Relaxed surfaces of NZr2 (I41/amd)

Miller indices refer to the conventional cell with roughly a = 4.5 Å, c = 9.5 Å. A slab's termination, or an adsorbate's site, needn't be the most stable one. Unless it was free, the lattice is the bulk crystal's, which may come from another functional.

A (100) slab with Zr4 beyond the crystal's formula (N18Zr40), relaxed in r2SCAN:
58
Lattice="4.522 0 0 0 19.2686 0 0 0 24.0439" pbc="T T F"
N 0 9.68 7.377
N 2.261 12.039 7.384
N 0 19.225 7.372
Zr 2.261 0.025 7.642
Zr 0 2.146 7.62
Zr 2.261 4.773 7.588
Zr 0 7.443 7.583
Zr 2.261 9.848 7.576
Zr 0 11.869 7.583
Zr 2.261 14.267 7.605
Zr 0 17.017 7.618
Zr 2.261 2.522 9.716
Zr 0 4.971 9.66
Zr 2.261 7.099 9.713
Zr 0 14.595 9.742
N 2.261 4.822 9.76
N 0 7.254 9.775
Zr 0 9.532 9.767
Zr 2.261 12.164 9.777
N 2.261 14.44 9.797
Zr 2.261 16.711 9.758
N 0 16.848 9.83
Zr 0 19.125 9.782
Zr 0 2.236 11.992
N 2.261 2.42 12.003
Zr 2.261 4.638 11.983
Zr 0 7.415 12.008
N 0 9.627 12.017
Zr 2.261 9.809 12.019
Zr 0 11.868 12.025
N 2.261 12.05 12.027
Zr 2.261 14.262 12.036
N 0 19.257 12.041
Zr 2.261 0.173 12.052
Zr 0 17.039 12.061
N 2.261 4.829 14.214
N 0 7.237 14.247
Zr 2.261 2.552 14.262
Zr 0 4.966 14.286
Zr 2.261 7.082 14.302
Zr 0 9.513 14.267
Zr 2.261 12.145 14.277
N 2.261 14.423 14.269
Zr 0 14.578 14.331
N 0 16.855 14.284
Zr 0 19.156 14.328
Zr 2.261 16.706 14.384
Zr 2.261 0.262 16.424
Zr 0 2.384 16.402
Zr 2.261 4.66 16.426
Zr 0 7.41 16.439
Zr 2.261 9.808 16.461
Zr 0 11.829 16.468
Zr 2.261 14.234 16.461
Zr 0 16.904 16.455
N 2.261 2.452 16.672
N 0 9.638 16.66
N 2.261 11.997 16.666

A (100) slab with Zr8 beyond the crystal's formula (N16Zr40), relaxed in r2SCAN:
56
Lattice="4.522 0 0 0 19.2686 0 0 0 24.0439" pbc="T T F"
N 0 9.663 7.37
N 2.261 12.014 7.37
Zr 2.261 4.789 7.622
Zr 0 7.432 7.605
Zr 2.261 9.827 7.569
Zr 0 11.851 7.569
Zr 2.261 14.245 7.605
Zr 0 16.888 7.622
Zr 2.261 0.075 7.664
Zr 0 2.333 7.664
Zr 2.261 2.546 9.724
Zr 0 4.965 9.705
Zr 2.261 7.106 9.729
Zr 0 14.571 9.729
Zr 2.261 16.712 9.705
Zr 0 19.131 9.724
N 2.261 4.841 9.809
N 0 7.251 9.796
Zr 0 9.534 9.769
Zr 2.261 12.144 9.769
N 2.261 14.426 9.796
N 0 16.836 9.809
Zr 2.261 0.167 12.022
Zr 0 2.242 12.022
N 2.261 2.413 12.022
Zr 2.261 4.643 12.022
Zr 0 7.42 12.022
N 0 9.628 12.022
Zr 2.261 9.812 12.022
Zr 0 11.865 12.022
N 2.261 12.049 12.022
Zr 2.261 14.257 12.022
Zr 0 17.034 12.022
N 0 19.264 12.022
N 2.261 4.841 14.235
N 0 7.251 14.248
N 2.261 14.426 14.248
N 0 16.836 14.235
Zr 2.261 2.546 14.32
Zr 0 4.965 14.339
Zr 2.261 7.106 14.315
Zr 0 9.534 14.275
Zr 2.261 12.144 14.275
Zr 0 14.571 14.315
Zr 2.261 16.712 14.339
Zr 0 19.131 14.32
Zr 2.261 0.075 16.38
Zr 0 2.333 16.38
Zr 2.261 4.789 16.422
Zr 0 7.432 16.439
Zr 2.261 14.245 16.439
Zr 0 16.888 16.422
Zr 2.261 9.827 16.475
Zr 0 11.851 16.475
N 0 9.663 16.674
N 2.261 12.014 16.674

A (100) slab with Zr12 beyond the crystal's formula (N14Zr40), relaxed in r2SCAN:
54
Lattice="4.522 0 0 0 19.2686 0 0 0 24.0439" pbc="T T F"
N 0 9.606 7.361
Zr 2.261 4.784 7.636
Zr 0 7.4 7.635
Zr 2.261 9.66 7.63
Zr 0 11.79 7.616
Zr 2.261 14.386 7.599
Zr 0 16.909 7.614
Zr 2.261 0.089 7.656
Zr 0 2.351 7.671
Zr 2.261 2.546 9.731
Zr 0 4.953 9.724
Zr 2.261 12.147 9.72
Zr 0 14.567 9.679
Zr 2.261 16.741 9.7
Zr 0 19.143 9.719
N 2.261 4.842 9.828
Zr 2.261 7.11 9.757
N 0 7.225 9.844
Zr 0 9.513 9.778
N 2.261 14.45 9.783
N 0 16.843 9.809
N 0 0.001 12.017
Zr 2.261 0.167 12.017
Zr 0 2.242 12.027
N 2.261 2.408 12.027
Zr 2.261 4.638 12.034
N 0 9.629 12.039
Zr 0 11.87 11.992
N 2.261 12.048 12.005
Zr 2.261 14.266 11.99
Zr 0 17.039 12.01
Zr 0 7.412 12.054
Zr 2.261 9.807 12.052
N 2.261 4.834 14.235
N 2.261 14.452 14.2
N 0 16.836 14.216
Zr 2.261 2.535 14.324
Zr 0 4.936 14.344
N 0 7.227 14.26
Zr 0 9.53 14.324
Zr 2.261 12.164 14.266
Zr 0 14.567 14.287
Zr 2.261 16.724 14.32
Zr 0 19.131 14.313
Zr 2.261 7.11 14.365
Zr 2.261 0.058 16.373
Zr 0 2.32 16.388
Zr 2.261 4.768 16.43
Zr 0 7.291 16.445
Zr 2.261 9.888 16.428
Zr 0 12.017 16.414
Zr 2.261 14.278 16.409
Zr 0 16.893 16.408
N 2.261 12.072 16.683

A (100) slab with Zr8 beyond the crystal's formula (N8Zr24), relaxed in r2SCAN:
32
Lattice="4.522 0 0 0 9.6343 0 0 0 26.3049" pbc="T T F"
Zr 2.261 4.766 7.631
Zr 0 7.277 7.631
Zr 2.261 0.082 7.673
Zr 0 2.327 7.673
Zr 2.261 2.545 9.731
Zr 0 4.929 9.715
Zr 2.261 7.114 9.715
Zr 0 9.498 9.731
N 2.261 4.836 9.822
N 0 7.207 9.822
N 0 0.006 12.02
Zr 2.261 0.167 12.028
Zr 0 2.241 12.028
N 2.261 2.403 12.02
Zr 2.261 4.647 12.012
Zr 0 7.396 12.012
Zr 2.261 2.579 14.293
N 2.261 4.823 14.285
Zr 0 4.984 14.276
Zr 2.261 7.059 14.276
N 0 7.22 14.285
Zr 0 9.464 14.293
N 0 0.019 16.483
N 2.261 2.39 16.483
Zr 2.261 0.111 16.59
Zr 0 2.297 16.59
Zr 2.261 4.681 16.574
Zr 0 7.362 16.574
Zr 0 4.899 18.632
Zr 2.261 7.144 18.632
Zr 2.261 2.46 18.674
Zr 0 9.583 18.674

A (100) slab with Zr8 beyond the crystal's formula (N16Zr40), relaxed in r2SCAN:
56
Lattice="4.522 0 0 0 19.2686 0 0 0 24.0439" pbc="T T F"
N 0 9.714 7.353
N 2.261 12.061 7.375
N 0 19.263 7.377
Zr 0 11.87 7.534
Zr 2.261 0.049 7.648
Zr 2.261 4.863 7.629
Zr 0 7.51 7.558
Zr 2.261 9.84 7.62
Zr 2.261 14.276 7.591
Zr 0 17.044 7.6
Zr 0 2.19 7.65
Zr 0 4.884 9.635
Zr 2.261 2.539 9.73
Zr 2.261 7.145 9.7
Zr 0 14.602 9.711
Zr 2.261 16.726 9.721
N 2.261 4.84 9.79
Zr 0 9.604 9.764
Zr 2.261 12.16 9.772
N 2.261 14.441 9.767
N 0 16.861 9.813
Zr 0 19.129 9.784
Zr 0 2.244 11.991
N 2.261 2.421 12.008
Zr 2.261 4.672 11.985
N 0 9.618 12.022
Zr 2.261 9.797 11.996
Zr 0 11.88 12.048
N 2.261 12.059 12.021
Zr 2.261 14.267 11.966
N 0 19.256 12.036
Zr 2.261 0.164 12.053
Zr 0 7.41 12.078
Zr 0 17.005 12.058
N 2.261 4.816 14.231
Zr 2.261 2.549 14.26
Zr 0 4.952 14.323
Zr 2.261 7.075 14.333
N 0 7.236 14.277
Zr 0 9.518 14.272
Zr 2.261 12.074 14.28
Zr 0 14.532 14.344
N 0 16.838 14.254
Zr 0 19.138 14.314
Zr 2.261 16.793 14.409
Zr 2.261 0.219 16.394
Zr 0 2.36 16.396
Zr 2.261 4.633 16.444
Zr 0 11.838 16.424
Zr 0 16.814 16.415
Zr 0 7.401 16.453
Zr 2.261 9.807 16.51
Zr 2.261 14.167 16.486
N 2.261 2.414 16.666
N 0 9.616 16.669
N 2.261 11.963 16.691
